Relaxed surfaces of SZr4Ga2 (Pbam)

Miller indices refer to the conventional cell with roughly a = 7.0 Å, b = 10.8 Å, c = 3.8 Å. A slab's termination, or an adsorbate's site, needn't be the most stable one. Unless it was free, the lattice is the bulk crystal's, which may come from another functional.

A (111) slab (16 Ga, 8 S and 32 Zr atoms), relaxed in r2SCAN:
56
Lattice="8.1329 0 0 1.5874 11.5524 0 0 0 26.3477" pbc="T T F"
Zr 2.686 2.957 7.681
Zr 0.75 0.309 7.952
Ga 8.129 3.021 7.952
S 8.194 10.793 8.068
S 3.641 5.05 8.472
Zr 1.194 8.629 8.5
Ga 6.978 7.213 8.565
Zr 5.822 1.497 8.742
Ga 3.194 0.839 9.215
Zr 6.112 9.837 9.17
Zr 6.387 4.594 9.493
Zr 1.175 5.461 9.512
Zr 4.197 7.194 9.59
Ga 3.387 10.158 9.926
Zr 0.871 1.978 10.486
Zr 3.892 3.483 10.602
Zr 8.833 10.797 10.774
Ga 1.938 8.04 11.036
Ga 6.315 2.215 11.324
Zr 7.393 7.411 11.298
S 1.691 4.048 11.644
S 6.682 9.766 11.616
Zr 4.11 0.483 11.838
Ga 5.193 5.846 11.859
Zr 4.393 8.829 12.272
Ga 3.003 11.447 12.449
Zr 7.569 4.468 12.639
Zr 2.581 6.036 12.756
Zr 7.335 1.019 13.591
Zr 2.347 2.587 13.709
Ga 8.5 7.161 13.899
Zr 7.111 9.779 14.076
Ga 4.723 1.209 14.489
Zr 5.806 6.572 14.51
S 8.225 3.008 14.704
S 4.821 8.842 14.732
Ga 3.601 4.84 15.024
Zr 4.11 11.196 15.049
Ga 9.566 10.567 15.312
Zr 2.671 7.811 15.574
Zr 6.025 3.572 15.746
Zr 0.912 5.078 15.861
Ga 8.116 8.45 16.421
Zr 0.608 1.594 16.836
Zr 7.306 11.414 16.758
Zr 3.529 2.462 16.855
Ga 6.723 6.216 17.133
Zr 5.391 8.771 17.178
Zr 4.094 5.558 17.606
Zr 2.177 9.978 17.847
Ga 4.525 11.395 17.782
S 6.276 2.005 17.876
S 3.31 7.815 18.28
Ga 1.788 4.035 18.396
Zr 1.033 6.746 18.396
Zr 7.231 4.098 18.667

A (101) slab (16 Ga, 8 S and 32 Zr atoms), relaxed in r2SCAN:
56
Lattice="8.1329 0 0 0 11.0936 0 0 0 27.9992" pbc="T T F"
Zr 0.758 0.721 7.519
S 6.613 10.974 7.945
Zr 5.867 2.199 8.105
Ga 3.222 1.582 8.298
Zr 7.788 8.992 8.837
Zr 4.564 10.307 9.212
Ga 5.443 7.645 9.39
Zr 1.162 3.035 9.494
Ga 1.857 10.881 9.83
S 2.086 5.408 9.897
Ga 6.675 3.591 10.183
Zr 2.625 7.85 10.297
Zr 7.309 0.638 10.492
Zr 7.771 6.275 10.741
Zr 4.207 2.135 10.946
Zr 4.787 5.39 10.966
Ga 0.409 9.173 11.413
S 5.161 11.004 11.605
Ga 1.515 1.723 11.884
Zr 5.865 8.642 11.968
Zr 2.298 4.66 12.393
Zr 2.865 10.261 12.453
Zr 7.421 3.189 12.793
Ga 3.61 7.31 12.84
S 0.064 5.504 13.16
Ga 4.731 3.539 13.347
Zr 0.969 7.731 13.62
Zr 5.685 0.608 13.991
Zr 5.917 6.155 14.008
Zr 2.5 2.184 14.379
Ga 6.87 9.086 14.652
S 3.404 11.051 14.839
Ga 7.992 1.763 15.159
Zr 4.18 8.735 15.206
Zr 0.604 4.714 15.546
Zr 1.17 10.206 15.606
Zr 5.736 3.096 16.032
Ga 1.954 7.269 16.115
S 6.441 5.458 16.395
Ga 3.059 3.626 16.586
Zr 6.814 10.937 17.033
Zr 7.395 7.682 17.053
Zr 3.83 0.728 17.258
Zr 4.292 6.185 17.507
Zr 0.843 2.304 17.703
Ga 4.927 9.138 17.816
S 1.383 10.955 18.102
Ga 1.611 5.334 18.169
Zr 2.307 8.582 18.505
Ga 6.158 2.098 18.61
Zr 7.037 4.76 18.787
Zr 3.814 3.445 19.162
Ga 0.246 7.129 19.701
Zr 5.735 7.746 19.894
S 4.988 5.428 20.055
Zr 2.71 6.268 20.481

A (201) slab (20 Ga, 10 S and 40 Zr atoms), relaxed in r2SCAN with the first 24 atoms held:
70
Lattice="10.2408 0 0 0 11.0936 0 0 0 27.7996" pbc="T T F"
Ga 9.509 1.838 12.433
Ga 4.389 3.709 12.433
Zr 2.018 2.289 12.62
Zr 7.139 3.258 12.62
Zr 5.152 0.702 13.185
Zr 0.032 4.845 13.185
S 2.677 0 13.268
S 7.797 5.547 13.268
Zr 5.322 6.249 13.352
Zr 0.202 10.392 13.352
Zr 8.456 7.835 13.917
Zr 3.335 8.805 13.917
Ga 0.965 7.385 14.104
Ga 6.085 9.255 14.104
Ga 6.988 1.838 14.993
Ga 1.868 3.709 14.993
Zr 9.738 2.289 15.18
Zr 4.617 3.258 15.18
Zr 2.631 0.702 15.745
Zr 7.751 4.845 15.745
S 0.156 0 15.828
S 5.276 5.547 15.828
Zr 2.801 6.249 15.912
Zr 7.921 10.392 15.912
Zr 1.625 3.416 7.749
S 2.937 5.431 8.118
S 8.126 0.082 8.252
Zr 0.424 6.146 8.382
Zr 5.69 10.316 8.452
Ga 6.266 7.626 8.646
Ga 1.139 8.955 8.668
Zr 3.498 7.736 8.816
Zr 8.64 8.823 8.834
Ga 7.068 3.546 9.792
Ga 1.99 1.905 9.854
Zr 9.79 3.312 10.043
Zr 0.044 0.06 10.123
Zr 4.637 2.318 10.102
Zr 5.198 5.478 10.155
Zr 2.43 4.761 10.642
Zr 7.539 0.777 10.655
S 5.197 11.087 10.734
S 0.078 5.609 10.783
Zr 7.909 6.309 10.82
Zr 2.819 10.283 10.796
Zr 0.729 7.939 11.284
Zr 5.835 8.74 11.268
Ga 8.578 9.264 11.542
Ga 3.462 7.349 11.552
Ga 5.301 0.288 16.047
Ga 8.77 7.436 16.531
Zr 6.032 7.84 16.546
Zr 0.903 8.843 16.538
Ga 3.635 9.165 16.602
Zr 2.098 3.301 17.655
Ga 9.592 3.58 17.748
Zr 7.122 2.218 17.757
Zr 0.063 0.632 18.236
Zr 5.124 4.93 18.229
Zr 0.396 6.301 18.237
Zr 4.237 1.86 18.309
Ga 7.855 5.815 18.525
Zr 5.555 10.24 18.53
Ga 2.676 10.608 18.621
S 7.93 0.013 18.704
S 2.727 5.485 18.657
Zr 3.338 7.858 18.979
Zr 8.492 8.652 18.951
Ga 5.973 7.486 19.373
Ga 0.837 9.032 19.38
